Relaxed surfaces of ZrZn (Pm-3m)

Miller indices refer to the conventional cell with roughly a = 3.3 Å. A slab's termination, or an adsorbate's site, needn't be the most stable one. Unless it was free, the lattice is the bulk crystal's, which may come from another functional.

A (100) slab (3 Zn and 3 Zr atoms), relaxed in RPBE with the first 3 atoms held:
6
Lattice="3.3677 0 0 0 3.3677 0 0 0 23.4193" pbc="T T F"
Zr 0 0 6.322
Zn 1.684 1.684 7.894
Zr 0 0 9.618
Zn 1.684 1.684 11.302
Zr 0 0 13.049
Zn 1.684 1.684 14.703

A (100) slab with N added as an adsorbate (1 N, 12 Zn and 12 Zr atoms), relaxed in RPBE with the first 12 atoms held:
25
Lattice="6.7354 0 0 0 6.7354 0 0 0 23.4193" pbc="T T F"
Zn 1.684 1.684 6.216
Zn 5.052 1.684 6.216
Zn 1.684 5.052 6.216
Zn 5.052 5.052 6.216
Zr 0 0 7.871
Zr 3.368 0 7.871
Zr 0 3.368 7.871
Zr 3.368 3.368 7.871
Zn 1.684 1.684 9.618
Zn 5.052 1.684 9.618
Zn 1.684 5.052 9.618
Zn 5.052 5.052 9.618
Zr 3.404 3.404 11.313
Zr 6.699 3.404 11.313
Zr 3.404 6.699 11.313
Zr 6.699 6.699 11.313
Zn 1.684 1.684 12.749
Zn 5.052 1.684 13.051
Zn 1.684 5.052 13.051
Zn 5.052 5.052 13.217
Zr 0.123 0.123 14.65
Zr 3.245 0.123 14.65
Zr 0.123 3.245 14.65
Zr 3.245 3.245 14.65
N 1.684 1.684 15.044

A (110) slab (4 Zn and 4 Zr atoms), relaxed in RPBE:
8
Lattice="3.3677 0 0 0 4.7627 0 0 0 22.144" pbc="T T F"
Zn 1.684 2.381 7.379
Zr 0 0 7.583
Zn 1.684 0 9.928
Zr 0 2.381 9.855
Zn 1.684 2.381 12.216
Zr 0 0 12.289
Zr 0 2.381 14.561
Zn 1.684 0 14.765

A (110) slab with N added as an adsorbate (1 N, 8 Zn and 8 Zr atoms), relaxed in RPBE with the first 8 atoms held:
17
Lattice="3.3677 4.7627 0 -3.3677 4.7627 0 0 0 22.144" pbc="T T F"
Zn -1.684 2.381 6.129
Zn 1.684 2.381 6.129
Zr 0 0 6.333
Zr 0 4.763 6.333
Zr 0 2.381 8.605
Zr 0 7.144 8.605
Zn -1.684 4.763 8.678
Zn 1.684 4.763 8.678
Zn 1.708 2.495 10.973
Zr -0.042 4.766 11.035
Zn 1.641 7.143 11.012
Zr -3.276 4.836 11.057
Zn 1.725 4.751 13.252
Zr -0.121 7.073 13.442
Zr -0.235 2.616 13.489
Zn -2.129 4.923 13.869
N -1.906 2.934 14.497

A (110) slab with N added as an adsorbate (1 N, 8 Zn and 8 Zr atoms), relaxed in RPBE with the first 8 atoms held:
17
Lattice="3.3677 4.7627 0 -3.3677 4.7627 0 0 0 22.144" pbc="T T F"
Zn -1.684 2.381 6.129
Zn 1.684 2.381 6.129
Zr 0 0 6.333
Zr 0 4.763 6.333
Zr 0 2.381 8.605
Zr 0 7.144 8.605
Zn -1.684 4.763 8.678
Zn 1.684 4.763 8.678
Zn -1.684 2.381 10.963
Zn 1.684 2.381 10.963
Zr 0 4.763 11.035
Zr 0 0 11.057
Zr 0 2.081 13.307
Zr 0 7.445 13.307
N 0 0 13.481
Zn -1.296 4.763 13.671
Zn 1.296 4.763 13.671

A (110) slab with N added as an adsorbate (1 N, 8 Zn and 8 Zr atoms), relaxed in RPBE with the first 8 atoms held:
17
Lattice="3.3677 4.7627 0 -3.3677 4.7627 0 0 0 22.144" pbc="T T F"
Zn -1.684 2.381 6.129
Zn 1.684 2.381 6.129
Zr 0 0 6.333
Zr 0 4.763 6.333
Zr 0 2.381 8.605
Zr 0 7.144 8.605
Zn -1.684 4.763 8.678
Zn 1.684 4.763 8.678
Zn 1.684 2.381 10.929
Zn -1.684 2.381 10.966
Zr 0 0 11.074
Zr 0 4.763 11.074
Zr -0.041 2.381 13.389
Zr 0.041 7.144 13.389
Zn 1.684 4.716 13.509
Zn -1.684 4.809 13.509
N -1.684 2.381 14.487

A (110) slab (8 Zn and 8 Zr atoms), relaxed in RPBE with the first 8 atoms held:
16
Lattice="3.3677 4.7627 0 -3.3677 4.7627 0 0 0 22.144" pbc="T T F"
Zn -1.684 2.381 6.129
Zn 1.684 2.381 6.129
Zr 0 0 6.333
Zr 0 4.763 6.333
Zr 0 2.381 8.605
Zr 0 7.144 8.605
Zn -1.684 4.763 8.678
Zn 1.684 4.763 8.678
Zr 0 0 11.048
Zn -1.684 2.381 10.971
Zn 1.684 2.381 10.971
Zr 0 4.763 11.04
Zr 0 2.328 13.317
Zr 0 7.197 13.317
Zn -1.599 4.763 13.522
Zn 1.599 4.763 13.522
